Relaxed structures from a DFT study of these cases:
- a 2-atom Al cluster on monolayer WSe2
- a single Al adatom on monolayer WSe2
- a 3-atom Al cluster on monolayer WSe2
- a 4-atom Al cluster on monolayer WSe2
- a 5-atom Al cluster on monolayer WSe2
- a 6-atom Al cluster on monolayer WSe2

They can include metastable forms and reference structures, such as a clean host or a free molecule. Learned potentials proposed many of the starting structures, and made any amorphous part.

A slab (AlSe32W16, net moment 1 μB), relaxed in r2SCAN+rVV10:
49
Lattice="13.1976 0 0 6.5988 11.4295 0 0 0 21.8" pbc="T T F"
Se 8.248 0.943 1.966
Se 1.647 0.957 1.996
Se 4.957 0.967 2.028
Se 11.542 0.951 1.992
Se 3.313 3.805 2.022
Se 6.597 3.806 2.035
Se 9.895 3.805 1.997
Se 13.199 3.805 1.987
Se 4.939 6.667 1.978
Se 8.247 6.672 1.991
Se 11.549 6.67 2.003
Se 14.856 6.666 2.003
Se 6.597 9.522 1.989
Se 9.895 9.523 1.982
Se 13.201 9.533 2.005
Se 16.501 9.529 2.002
W 6.636 0.016 3.671
W 9.88 0.012 3.662
W 8.264 2.797 3.66
W 4.944 2.862 3.707
W 11.552 2.854 3.656
W 14.835 2.863 3.663
W 3.318 5.722 3.672
W 9.888 5.714 3.659
W 13.203 5.701 3.658
W 6.574 5.757 3.654
W 4.952 8.558 3.659
W 8.248 8.577 3.656
W 11.536 8.586 3.661
W 14.854 8.575 3.663
W 9.885 11.41 3.652
W 19.786 11.423 3.655
Se 1.638 0.943 5.318
Se 4.95 0.911 5.346
Se 11.546 0.951 5.32
Se 6.647 3.838 5.342
Se 9.905 3.803 5.316
Se 13.187 3.811 5.333
Se 8.248 6.679 5.319
Se 11.55 6.667 5.314
Se 14.844 6.671 5.327
Se 6.596 9.525 5.321
Se 9.89 9.521 5.332
Se 13.204 9.523 5.324
Se 16.503 9.527 5.323
Se 8.253 0.945 5.374
Se 3.272 3.829 5.356
Se 4.946 6.677 5.355
Al 5.182 2.851 7.256

A slab (AlSe32W16, net moment 1 μB), relaxed in r2SCAN+rVV10:
49
Lattice="13.1976 0 0 6.5988 11.4295 0 0 0 21.8" pbc="T T F"
Se 1.649 0.956 1.995
Se 4.947 0.953 1.989
Se 8.245 0.954 1.987
Se 11.55 0.96 2.001
Se 3.296 3.808 1.995
Se 6.598 3.816 1.995
Se 9.902 3.816 2.023
Se 13.201 3.807 1.968
Se 4.952 6.665 1.997
Se 8.259 6.662 2.005
Se 11.545 6.66 2.023
Se 14.843 6.662 2.001
Se 6.603 9.523 1.998
Se 9.892 9.522 1.995
Se 13.195 9.527 1.987
Se 16.498 9.524 2
W 0.005 0 3.661
W 3.301 0.002 3.658
W 6.597 0.001 3.655
W 9.889 0.006 3.66
W 8.228 2.845 3.657
W 4.947 2.855 3.658
W 11.593 2.875 3.665
W 14.833 2.866 3.66
W 3.301 5.711 3.661
W 6.602 5.718 3.667
W 9.885 5.722 3.695
W 13.206 5.666 3.664
W 4.953 8.57 3.663
W 8.248 8.568 3.668
W 11.548 8.597 3.657
W 14.838 8.577 3.66
Se 8.239 0.945 5.328
Se 1.652 0.956 5.324
Se 4.949 0.953 5.323
Se 11.553 0.952 5.321
Se 3.297 3.806 5.324
Se 6.589 3.806 5.331
Se 9.9 3.775 5.346
Se 4.943 6.667 5.331
Se 11.579 6.683 5.345
Se 14.85 6.663 5.321
Se 6.596 9.53 5.332
Se 9.897 9.534 5.332
Se 13.199 9.537 5.328
Se 16.495 9.525 5.321
Se 13.204 3.807 5.369
Se 8.229 6.678 5.359
Al 10.243 5.517 7.341

A slab (AlSe32W16, net moment 1 μB), relaxed in r2SCAN+rVV10:
49
Lattice="13.1976 0 0 6.5988 11.4295 0 0 0 21.8" pbc="T T F"
Se 1.66 0.947 2.005
Se 4.946 0.947 2.023
Se 8.243 0.947 2.001
Se 11.551 0.95 1.996
Se 3.292 3.806 1.995
Se 6.596 3.813 1.986
Se 9.899 3.809 2
Se 13.202 3.808 1.997
Se 4.948 6.668 1.988
Se 8.244 6.668 1.987
Se 11.55 6.674 2.002
Se 14.847 6.671 1.996
Se 6.598 9.531 1.996
Se 9.902 9.531 2.023
Se 13.201 9.521 1.966
Se 16.493 9.523 1.994
W 0.004 0.005 3.667
W 3.286 0.008 3.694
W 1.65 2.851 3.669
W 4.948 2.884 3.656
W 8.238 2.862 3.66
W 11.552 2.854 3.663
W 3.301 5.717 3.658
W 6.598 5.716 3.655
W 9.889 5.721 3.66
W 13.202 5.715 3.661
W 4.946 8.569 3.657
W 8.228 8.559 3.656
W 11.593 8.59 3.665
W 14.834 8.581 3.661
W 13.206 11.379 3.663
W 16.5 11.425 3.66
Se 8.251 0.947 5.32
Se 4.981 0.968 5.345
Se 11.541 0.952 5.332
Se 3.297 3.819 5.332
Se 6.599 3.822 5.329
Se 9.897 3.81 5.322
Se 13.195 3.815 5.333
Se 4.949 6.668 5.324
Se 8.239 6.661 5.329
Se 11.553 6.667 5.321
Se 14.85 6.671 5.324
Se 6.589 9.521 5.329
Se 9.901 9.49 5.346
Se 16.495 9.521 5.325
Se 1.633 0.961 5.361
Se 13.203 9.521 5.37
Al 10.251 11.242 7.338

A slab (AlSe32W16, net moment 0.8 μB), relaxed in PBEsol:
49
Lattice="13.0828 0 0 6.5414 11.33 0 0 0 21.6103" pbc="T T F"
Se 6.538 3.779 1.942
Se 4.904 6.61 1.942
Se 8.173 6.611 1.942
Se 13.084 9.441 1.916
Se 1.653 0.934 1.978
Se 4.898 0.933 1.991
Se 8.168 0.936 1.961
Se 11.452 0.94 1.955
Se 3.261 3.772 1.953
Se 9.815 3.775 1.958
Se 13.089 3.775 1.955
Se 11.45 6.62 1.961
Se 14.717 6.617 1.954
Se 16.346 9.439 1.954
Se 6.541 9.452 1.954
Se 9.818 9.454 1.991
W 0.001 0.002 3.639
W 1.635 2.83 3.639
W 8.166 2.839 3.625
W 11.455 2.828 3.63
W 4.906 2.861 3.623
W 3.275 5.668 3.622
W 6.538 5.667 3.618
W 9.801 5.671 3.626
W 13.089 5.665 3.626
W 4.905 8.492 3.622
W 8.153 8.483 3.623
W 11.502 8.522 3.635
W 14.694 8.511 3.628
W 13.089 11.271 3.635
W 16.356 11.325 3.626
W 3.264 0.004 3.681
Se 8.181 0.939 5.294
Se 11.436 0.943 5.309
Se 1.606 0.961 5.346
Se 4.956 0.973 5.323
Se 3.271 3.791 5.309
Se 6.544 3.793 5.302
Se 9.812 3.776 5.295
Se 13.078 3.787 5.309
Se 4.906 6.609 5.297
Se 8.164 6.599 5.302
Se 11.454 6.608 5.294
Se 14.721 6.614 5.297
Se 6.528 9.434 5.308
Se 9.813 9.384 5.324
Se 16.351 9.437 5.297
Se 13.09 9.438 5.36
Al 9.995 11.227 7.208

A slab (AlSe32W16, net moment 1 μB), relaxed in rev-vdW-DF2:
49
Lattice="13.2181 0 0 6.609 11.4472 0 0 0 21.8338" pbc="T T F"
Se 13.223 9.536 1.947
Se 1.663 0.948 1.993
Se 4.955 0.947 2.014
Se 8.256 0.948 1.99
Se 11.569 0.951 1.988
Se 3.297 3.812 1.982
Se 6.607 3.82 1.976
Se 9.915 3.815 1.99
Se 13.222 3.815 1.989
Se 4.955 6.678 1.978
Se 8.257 6.678 1.976
Se 11.568 6.685 1.991
Se 14.87 6.683 1.988
Se 6.608 9.548 1.983
Se 9.918 9.546 2.013
Se 16.517 9.536 1.987
W 0.006 0.003 3.674
W 3.291 0.008 3.701
W 1.654 2.855 3.674
W 4.955 2.89 3.661
W 8.251 2.867 3.666
W 11.57 2.859 3.67
W 3.308 5.724 3.664
W 6.606 5.725 3.661
W 9.904 5.73 3.667
W 13.223 5.725 3.667
W 4.957 8.582 3.664
W 8.238 8.573 3.661
W 11.618 8.606 3.669
W 14.849 8.598 3.668
W 13.227 11.391 3.669
W 16.524 11.442 3.667
Se 8.262 0.948 5.343
Se 6.609 3.828 5.35
Se 9.912 3.816 5.345
Se 4.956 6.678 5.347
Se 11.572 6.68 5.343
Se 14.873 6.682 5.346
Se 16.52 9.535 5.345
Se 1.633 0.965 5.385
Se 4.994 0.973 5.36
Se 11.559 0.952 5.354
Se 3.303 3.825 5.357
Se 13.216 3.822 5.354
Se 8.25 6.671 5.351
Se 6.6 9.536 5.355
Se 9.916 9.499 5.36
Se 13.222 9.537 5.402
Al 10.178 11.302 7.38

A slab (Al2Se32W16, net moment 2 μB), relaxed in r2SCAN+rVV10:
50
Lattice="13.1976 0 0 6.5988 11.4295 0 0 0 21.8" pbc="T T F"
Se 1.651 0.952 2.003
Se 4.944 0.961 1.995
Se 8.258 0.958 1.984
Se 11.55 0.951 2.003
Se 3.299 3.812 2.004
Se 6.593 3.811 2.003
Se 9.897 3.81 2.001
Se 13.2 3.809 2.004
Se 4.946 6.669 2.005
Se 8.244 6.671 2.003
Se 11.548 6.657 1.985
Se 14.85 6.663 1.996
Se 6.596 9.524 2.004
Se 9.887 9.525 1.991
Se 13.202 9.521 2
Se 16.502 9.525 1.996
W 6.607 0.018 3.641
W 11.533 8.559 3.642
W 1.653 2.857 3.669
W 4.943 2.863 3.67
W 8.247 2.854 3.663
W 11.546 2.857 3.666
W 6.596 5.716 3.668
W 9.9 5.718 3.663
W 13.198 5.721 3.665
W 16.493 5.717 3.67
W 8.244 8.575 3.669
W 14.865 8.561 3.662
W 18.143 8.574 3.67
W 6.6 11.427 3.668
W 9.902 11.423 3.661
W 16.492 11.427 3.665
Se 1.655 0.949 5.333
Se 4.967 0.941 5.332
Se 8.246 0.951 5.33
Se 11.546 0.952 5.331
Se 3.296 3.814 5.338
Se 6.601 3.812 5.332
Se 9.896 3.811 5.328
Se 13.196 3.812 5.331
Se 4.948 6.668 5.336
Se 8.248 6.665 5.332
Se 11.548 6.671 5.329
Se 14.844 6.669 5.339
Se 6.595 9.525 5.336
Se 9.916 9.515 5.337
Se 13.193 9.527 5.314
Se 16.494 9.527 5.338
Al 10.819 10.942 7.678
Al 13.102 9.511 7.889

A slab (Al2Se32W16, net moment 2 μB), relaxed in r2SCAN+rVV10:
50
Lattice="13.1976 0 0 6.5988 11.4295 0 0 0 21.8" pbc="T T F"
Se 1.648 0.948 2.001
Se 4.95 0.95 2.003
Se 8.239 0.945 1.981
Se 11.549 0.943 2.003
Se 3.303 3.807 2
Se 6.595 3.811 1.998
Se 9.89 3.815 2.003
Se 13.211 3.817 1.977
Se 4.954 6.669 2.006
Se 8.247 6.668 2
Se 11.544 6.668 1.998
Se 14.848 6.671 1.999
Se 6.599 9.524 2.002
Se 9.897 9.524 2.003
Se 13.196 9.526 2.003
Se 16.496 9.524 1.999
W 11.571 2.871 3.638
W 3.299 -0.001 3.667
W 6.604 0.002 3.667
W 9.871 0.005 3.659
W 8.236 2.831 3.656
W 4.95 2.856 3.666
W 14.844 2.86 3.662
W 3.299 5.714 3.663
W 6.605 5.714 3.67
W 9.894 5.731 3.669
W 13.197 5.711 3.661
W 4.952 8.578 3.669
W 8.246 8.57 3.668
W 11.547 8.57 3.667
W 14.847 8.573 3.666
W 6.608 11.417 3.671
Se 1.653 0.956 5.334
Se 4.948 0.952 5.333
Se 11.541 0.975 5.313
Se 3.299 3.81 5.329
Se 6.604 3.804 5.333
Se 9.909 3.794 5.311
Se 13.2 3.812 5.328
Se 4.947 6.666 5.332
Se 8.246 6.67 5.341
Se 11.553 6.667 5.335
Se 14.847 6.666 5.329
Se 6.6 9.519 5.341
Se 9.897 9.523 5.334
Se 13.197 9.523 5.333
Se 16.495 9.531 5.333
Se 8.249 0.956 5.354
Al 10.73 0.958 7.859
Al 9.637 3.423 7.905

A slab (Al2Se32W16, net moment 2 μB), relaxed in PBEsol:
50
Lattice="13.0828 0 0 6.5414 11.33 0 0 0 21.6103" pbc="T T F"
Se 8.188 0.95 1.94
Se 11.448 6.597 1.942
Se 9.801 9.44 1.948
Se 1.638 0.943 1.964
Se 11.451 0.943 1.967
Se 4.901 0.954 1.952
Se 3.268 3.779 1.966
Se 6.536 3.777 1.963
Se 9.812 3.778 1.963
Se 13.086 3.775 1.968
Se 4.902 6.611 1.963
Se 8.173 6.613 1.963
Se 14.719 6.604 1.953
Se 6.538 9.442 1.966
Se 13.087 9.438 1.956
Se 16.358 9.443 1.952
W 6.552 0.018 3.605
W 1.64 2.83 3.641
W 4.9 2.838 3.638
W 8.175 2.827 3.631
W 11.446 2.833 3.636
W 6.537 5.667 3.635
W 9.816 5.67 3.632
W 13.082 5.674 3.634
W 16.348 5.669 3.638
W 8.171 8.501 3.637
W 11.433 8.483 3.607
W 14.735 8.488 3.626
W 17.982 8.499 3.637
W 6.546 11.328 3.64
W 9.818 11.323 3.629
W 16.346 11.327 3.632
Se 1.648 0.936 5.317
Se 4.931 0.934 5.308
Se 8.173 0.939 5.31
Se 11.444 0.943 5.308
Se 3.268 3.783 5.315
Se 6.544 3.779 5.307
Se 9.809 3.779 5.305
Se 13.082 3.78 5.309
Se 4.904 6.611 5.312
Se 8.175 6.606 5.307
Se 11.45 6.618 5.311
Se 14.712 6.616 5.317
Se 6.535 9.441 5.313
Se 9.831 9.425 5.313
Se 13.074 9.448 5.281
Se 16.345 9.444 5.316
Al 10.687 10.855 7.584
Al 12.984 9.421 7.853

A slab (Al2Se32W16, net moment 2 μB), relaxed in rev-vdW-DF2:
50
Lattice="13.2181 0 0 6.609 11.4472 0 0 0 21.8338" pbc="T T F"
Se 1.653 0.953 1.991
Se 4.956 0.961 1.984
Se 8.267 0.956 1.973
Se 11.566 0.953 1.994
Se 3.304 3.818 1.992
Se 6.604 3.818 1.992
Se 9.913 3.816 1.992
Se 13.219 3.816 1.995
Se 4.954 6.679 1.993
Se 8.256 6.68 1.992
Se 11.567 6.671 1.974
Se 14.872 6.671 1.982
Se 6.606 9.538 1.993
Se 9.906 9.536 1.978
Se 13.219 9.539 1.993
Se 16.529 9.541 1.982
W 6.619 0.02 3.653
W 1.656 2.861 3.674
W 4.951 2.868 3.674
W 8.259 2.856 3.669
W 11.564 2.863 3.673
W 6.605 5.725 3.674
W 9.916 5.728 3.668
W 13.217 5.732 3.671
W 16.519 5.726 3.674
W 8.256 8.588 3.673
W 11.549 8.571 3.652
W 14.891 8.574 3.663
W 18.17 8.587 3.675
W 6.611 11.445 3.674
W 9.918 11.44 3.664
W 16.515 11.445 3.67
Se 13.216 9.54 5.332
Se 1.659 0.949 5.354
Se 4.973 0.948 5.353
Se 8.262 0.953 5.358
Se 11.564 0.953 5.353
Se 3.301 3.82 5.36
Se 6.611 3.816 5.355
Se 9.91 3.818 5.351
Se 13.217 3.818 5.354
Se 4.954 6.678 5.358
Se 8.262 6.676 5.354
Se 11.566 6.68 5.357
Se 14.867 6.681 5.36
Se 6.606 9.54 5.358
Se 9.926 9.528 5.359
Se 16.517 9.541 5.36
Al 10.78 10.994 7.738
Al 13.129 9.53 7.962

A slab (Al3Se32W16, net moment 1 μB), relaxed in r2SCAN+rVV10:
51
Lattice="13.1976 0 0 6.5988 11.4295 0 0 0 21.8" pbc="T T F"
Se 11.542 0.949 2.003
Se 1.659 0.951 1.993
Se 4.952 0.953 1.995
Se 8.249 0.951 2.008
Se 3.313 3.817 1.991
Se 6.6 3.809 2.009
Se 9.882 3.816 1.984
Se 13.201 3.819 1.992
Se 4.949 6.669 2.009
Se 8.253 6.67 2.013
Se 11.546 6.671 2
Se 14.85 6.67 1.996
Se 6.596 9.507 1.983
Se 9.9 9.521 2.001
Se 13.198 9.525 2.01
Se 16.496 9.526 2.008
W 1.659 2.865 3.648
W 11.529 2.881 3.643
W 6.608 11.398 3.642
W 6.592 0.004 3.669
W 4.945 2.85 3.667
W 8.253 2.858 3.671
W 6.598 5.714 3.669
W 9.904 5.703 3.668
W 13.198 5.729 3.66
W 16.49 5.715 3.666
W 4.952 8.576 3.671
W 8.24 8.583 3.669
W 11.543 8.569 3.67
W 14.848 8.565 3.67
W 9.913 11.424 3.66
W 16.483 11.421 3.675
Se 1.642 0.96 5.309
Se 4.944 0.953 5.341
Se 8.241 0.954 5.338
Se 11.572 0.965 5.298
Se 3.3 3.81 5.334
Se 6.597 3.809 5.332
Se 9.899 3.806 5.341
Se 13.2 3.799 5.311
Se 4.947 6.666 5.332
Se 8.253 6.67 5.328
Se 11.55 6.665 5.336
Se 14.846 6.663 5.339
Se 6.596 9.526 5.343
Se 9.898 9.528 5.336
Se 13.197 9.524 5.333
Se 16.495 9.517 5.339
Al 12.245 1.322 7.816
Al 1.701 1.307 7.885
Al 13.44 3.663 7.907

A slab (Al3Se32W16, net moment 1 μB), relaxed in r2SCAN+rVV10:
51
Lattice="13.1976 0 0 6.5988 11.4295 0 0 0 21.8" pbc="T T F"
Se 1.653 0.954 2
Se 4.946 0.952 2.001
Se 8.233 0.963 1.974
Se 11.556 0.956 2.005
Se 3.297 3.812 2.009
Se 6.603 3.812 2.003
Se 9.896 3.807 2
Se 13.2 3.814 2
Se 4.949 6.668 2
Se 8.254 6.667 2.003
Se 11.551 6.662 2.006
Se 14.844 6.668 2.005
Se 6.611 9.518 1.979
Se 9.897 9.524 2.003
Se 13.2 9.524 2.002
Se 16.496 9.518 2.008
W 9.862 0.022 3.641
W 6.604 0.006 3.662
W 8.246 2.846 3.665
W 4.95 2.857 3.665
W 11.551 2.875 3.665
W 14.84 2.857 3.67
W 6.599 5.717 3.665
W 9.897 5.709 3.667
W 13.199 5.711 3.673
W 16.495 5.721 3.67
W 4.983 8.575 3.655
W 8.244 8.573 3.666
W 11.547 8.571 3.663
W 14.832 8.562 3.673
W 6.613 11.399 3.655
W 9.898 11.427 3.666
Se 1.647 0.947 5.33
Se 11.538 0.947 5.3
Se 4.95 0.953 5.329
Se 8.243 0.952 5.34
Se 3.301 3.809 5.33
Se 6.599 3.812 5.33
Se 9.898 3.806 5.338
Se 13.198 3.808 5.343
Se 4.954 6.674 5.331
Se 8.252 6.666 5.33
Se 11.545 6.669 5.332
Se 14.847 6.663 5.342
Se 6.605 9.522 5.346
Se 9.9 9.522 5.329
Se 13.19 9.529 5.335
Se 16.503 9.543 5.299
Al 11.314 0.934 7.894
Al 16.617 10.052 7.856
Al 16.787 11.366 9.981

A slab (Al3Se32W16, net moment 1 μB), relaxed in r2SCAN+rVV10:
51
Lattice="13.1976 0 0 6.5988 11.4295 0 0 0 21.8" pbc="T T F"
Se 1.651 0.948 2.006
Se 4.95 0.952 2.002
Se 8.25 0.955 1.989
Se 11.547 0.952 2.002
Se 3.301 3.812 2.002
Se 6.598 3.811 1.997
Se 9.899 3.81 1.997
Se 13.197 3.811 2.001
Se 4.949 6.664 1.995
Se 8.248 6.669 2
Se 11.547 6.665 1.995
Se 14.848 6.673 1.996
Se 6.602 9.521 1.999
Se 9.896 9.521 2
Se 13.202 9.525 2.008
Se 16.493 9.527 2.007
W 6.61 0.015 3.663
W 9.886 0.015 3.664
W 1.649 2.858 3.664
W 4.95 2.858 3.664
W 8.247 2.856 3.658
W 11.546 2.858 3.664
W 6.597 5.713 3.662
W 9.897 5.713 3.662
W 13.198 5.718 3.662
W 16.495 5.718 3.664
W 4.957 8.56 3.657
W 8.248 8.57 3.668
W 11.539 8.561 3.658
W 14.847 8.562 3.67
W 6.595 11.424 3.667
W 9.901 11.423 3.669
Se 1.65 0.952 5.327
Se 4.952 0.956 5.331
Se 8.249 0.961 5.343
Se 11.547 0.956 5.33
Se 3.3 3.811 5.327
Se 6.602 3.811 5.327
Se 9.895 3.81 5.326
Se 13.198 3.812 5.326
Se 4.952 6.663 5.332
Se 8.248 6.662 5.327
Se 11.545 6.663 5.33
Se 14.847 6.661 5.339
Se 6.598 9.52 5.33
Se 9.899 9.519 5.332
Se 13.195 9.535 5.331
Se 16.501 9.534 5.33
Al 14.853 9.506 7.502
Al 13.6 9.517 9.687
Al 16.15 9.576 9.663

A slab (Al3Se32W16, net moment 1 μB), relaxed in r2SCAN+rVV10:
51
Lattice="13.1976 0 0 6.5988 11.4295 0 0 0 21.8" pbc="T T F"
Se 1.659 0.949 1.993
Se 11.543 0.95 2.002
Se 4.956 0.952 1.995
Se 8.247 0.951 2.006
Se 3.312 3.817 1.992
Se 6.597 3.808 2.008
Se 9.881 3.817 1.983
Se 13.199 3.819 1.993
Se 4.947 6.667 2.008
Se 8.248 6.667 2.008
Se 11.544 6.672 1.998
Se 14.851 6.673 1.995
Se 6.597 9.506 1.983
Se 9.901 9.519 1.998
Se 13.198 9.525 2.01
Se 16.495 9.524 2.005
W 1.661 2.864 3.649
W 11.527 2.881 3.643
W 6.609 11.399 3.643
W 6.596 0.004 3.672
W 4.945 2.851 3.669
W 8.254 2.858 3.67
W 6.597 5.714 3.671
W 9.903 5.706 3.666
W 13.201 5.733 3.659
W 16.489 5.715 3.668
W 4.952 8.576 3.67
W 8.243 8.58 3.666
W 11.544 8.57 3.671
W 14.85 8.567 3.672
W 9.916 11.423 3.659
W 16.485 11.422 3.671
Se 1.644 0.956 5.31
Se 4.944 0.952 5.342
Se 8.245 0.954 5.34
Se 11.57 0.965 5.3
Se 3.298 3.809 5.338
Se 6.597 3.808 5.333
Se 9.896 3.81 5.34
Se 13.198 3.803 5.31
Se 4.946 6.667 5.333
Se 8.252 6.669 5.33
Se 11.55 6.665 5.337
Se 14.844 6.663 5.341
Se 6.598 9.522 5.34
Se 9.897 9.527 5.336
Se 13.196 9.524 5.336
Se 16.497 9.521 5.34
Al 12.213 1.327 7.825
Al 1.653 1.268 7.896
Al 13.449 3.652 7.9

A slab (Al3Se32W16, net moment 1 μB), relaxed in r2SCAN+rVV10:
51
Lattice="13.1976 0 0 6.5988 11.4295 0 0 0 21.8" pbc="T T F"
Se 1.649 0.952 2.015
Se 4.944 0.957 2.002
Se 8.249 0.962 1.993
Se 11.551 0.957 2.005
Se 3.3 3.803 2.002
Se 6.599 3.81 2.011
Se 9.9 3.811 2.01
Se 13.195 3.801 2
Se 14.849 6.643 1.979
Se 4.958 6.663 1.993
Se 8.25 6.668 2.01
Se 11.543 6.665 1.998
Se 6.605 9.525 2.005
Se 9.89 9.527 2
Se 13.178 9.538 1.979
Se 16.518 9.537 1.982
W 14.846 8.571 3.597
W 6.602 0.014 3.66
W 9.891 0.014 3.661
W 4.946 2.856 3.672
W 8.251 2.854 3.672
W 11.55 2.859 3.674
W 14.845 2.864 3.673
W 3.313 5.71 3.66
W 6.597 5.718 3.672
W 9.9 5.715 3.672
W 13.194 5.703 3.659
W 4.957 8.559 3.661
W 8.251 8.574 3.674
W 11.535 8.574 3.659
W 9.903 11.424 3.674
W 19.791 11.426 3.674
Se 1.65 0.952 5.336
Se 4.953 0.951 5.338
Se 8.247 0.951 5.342
Se 11.542 0.951 5.338
Se 3.3 3.814 5.338
Se 6.598 3.809 5.336
Se 9.899 3.811 5.339
Se 13.199 3.815 5.343
Se 4.947 6.667 5.342
Se 8.25 6.667 5.339
Se 11.554 6.671 5.336
Se 14.846 6.694 5.3
Se 6.595 9.52 5.338
Se 9.903 9.523 5.343
Se 13.221 9.51 5.299
Se 16.463 9.505 5.298
Al 14.637 6.875 7.924
Al 15.955 9.215 7.876
Al 13.272 9.251 7.92

A slab (Al3Se32W16, net moment 1 μB), relaxed in r2SCAN+rVV10:
51
Lattice="13.1976 0 0 6.5988 11.4295 0 0 0 21.8" pbc="T T F"
Se 1.653 0.952 2.002
Se 4.945 0.953 2
Se 8.241 0.956 2.006
Se 11.556 0.958 2.008
Se 3.299 3.806 2.008
Se 6.597 3.81 1.999
Se 9.899 3.822 1.978
Se 13.198 3.811 2.001
Se 4.949 6.666 2.001
Se 8.247 6.67 1.999
Se 11.549 6.67 1.998
Se 14.846 6.668 2.002
Se 6.599 9.524 1.999
Se 9.898 9.529 2.003
Se 13.2 9.525 2
Se 16.497 9.503 1.976
W 16.498 11.388 3.64
W 3.3 0.003 3.672
W 4.953 2.852 3.671
W 8.267 2.885 3.656
W 11.527 2.888 3.659
W 14.843 2.852 3.671
W 3.299 5.716 3.667
W 6.6 5.715 3.664
W 9.899 5.713 3.661
W 13.195 5.716 3.666
W 8.249 8.573 3.666
W 11.549 8.573 3.664
W 14.856 8.575 3.666
W 18.141 8.574 3.664
W 6.616 11.42 3.668
W 13.179 11.425 3.668
Se 8.262 0.947 5.3
Se 11.534 0.946 5.3
Se 1.653 0.953 5.343
Se 4.947 0.954 5.345
Se 3.299 3.811 5.333
Se 6.606 3.811 5.333
Se 9.895 3.822 5.347
Se 13.191 3.813 5.333
Se 4.95 6.666 5.331
Se 8.25 6.667 5.33
Se 11.545 6.67 5.33
Se 14.846 6.667 5.332
Se 6.599 9.519 5.337
Se 9.9 9.522 5.334
Se 13.196 9.521 5.336
Se 16.499 9.519 5.34
Al 11.052 0.828 7.86
Al 8.41 1.115 7.886
Al 9.786 0.898 10.028

A slab (Al3Se32W16, net moment 1 μB), relaxed in PBEsol:
51
Lattice="13.0828 0 0 6.5414 11.33 0 0 0 21.6103" pbc="T T F"
Se 1.64 0.937 1.941
Se 4.918 0.946 1.95
Se 3.289 3.787 1.945
Se 13.079 3.784 1.941
Se 8.179 0.941 1.973
Se 11.44 0.94 1.973
Se 6.542 3.775 1.972
Se 9.799 3.781 1.951
Se 4.905 6.61 1.972
Se 8.175 6.608 1.968
Se 11.439 6.615 1.951
Se 14.726 6.619 1.95
Se 6.538 9.428 1.951
Se 9.813 9.432 1.952
Se 13.084 9.443 1.97
Se 16.352 9.445 1.973
W 6.536 0.004 3.642
W 1.644 2.837 3.598
W 4.899 2.822 3.635
W 8.181 2.832 3.644
W 11.438 2.855 3.619
W 6.54 5.664 3.642
W 9.817 5.659 3.635
W 13.087 5.682 3.613
W 16.341 5.664 3.635
W 4.908 8.502 3.644
W 8.174 8.504 3.635
W 11.443 8.495 3.635
W 14.719 8.491 3.642
W 6.556 11.31 3.619
W 9.829 11.325 3.613
W 16.342 11.323 3.651
Se 4.889 0.941 5.316
Se 8.166 0.946 5.321
Se 1.639 0.965 5.285
Se 11.475 0.96 5.288
Se 3.253 3.766 5.317
Se 6.535 3.773 5.31
Se 9.814 3.78 5.317
Se 13.103 3.769 5.285
Se 4.9 6.605 5.31
Se 8.182 6.612 5.309
Se 11.455 6.604 5.307
Se 14.707 6.596 5.316
Se 6.545 9.442 5.317
Se 13.078 9.439 5.311
Se 16.35 9.432 5.321
Se 9.812 9.451 5.307
Al 12.48 1.53 7.686
Al 1.985 1.392 7.822
Al 13.624 3.854 7.826

A slab (Al3Se32W16, net moment 1 μB), relaxed in rev-vdW-DF2:
51
Lattice="13.2181 0 0 6.609 11.4472 0 0 0 21.8338" pbc="T T F"
Se 1.659 0.951 1.977
Se 4.967 0.955 1.981
Se 8.261 0.952 1.998
Se 11.561 0.951 1.996
Se 3.317 3.823 1.982
Se 6.608 3.815 2
Se 9.899 3.822 1.975
Se 13.219 3.823 1.977
Se 4.955 6.677 2
Se 8.26 6.677 1.998
Se 11.561 6.683 1.984
Se 14.876 6.686 1.981
Se 6.607 9.523 1.975
Se 9.916 9.532 1.984
Se 13.219 9.54 2
Se 16.521 9.54 1.997
W 6.605 0.005 3.679
W 1.659 2.865 3.651
W 4.952 2.851 3.674
W 8.267 2.862 3.678
W 11.55 2.887 3.653
W 6.608 5.723 3.678
W 9.918 5.716 3.672
W 13.223 5.742 3.656
W 16.511 5.725 3.674
W 4.96 8.59 3.678
W 8.257 8.593 3.672
W 11.562 8.583 3.675
W 14.873 8.579 3.679
W 6.623 11.421 3.653
W 9.932 11.442 3.657
W 16.51 11.44 3.681
Se 1.65 0.962 5.331
Se 11.59 0.968 5.326
Se 13.224 3.81 5.331
Se 4.947 0.951 5.363
Se 8.256 0.956 5.364
Se 3.298 3.812 5.361
Se 6.606 3.813 5.357
Se 9.913 3.817 5.362
Se 4.952 6.676 5.357
Se 8.266 6.68 5.354
Se 11.571 6.673 5.355
Se 14.863 6.671 5.363
Se 6.61 9.538 5.362
Se 9.913 9.546 5.355
Se 13.216 9.538 5.357
Se 16.521 9.534 5.364
Al 12.408 1.433 7.855
Al 1.824 1.285 7.969
Al 13.576 3.797 7.971
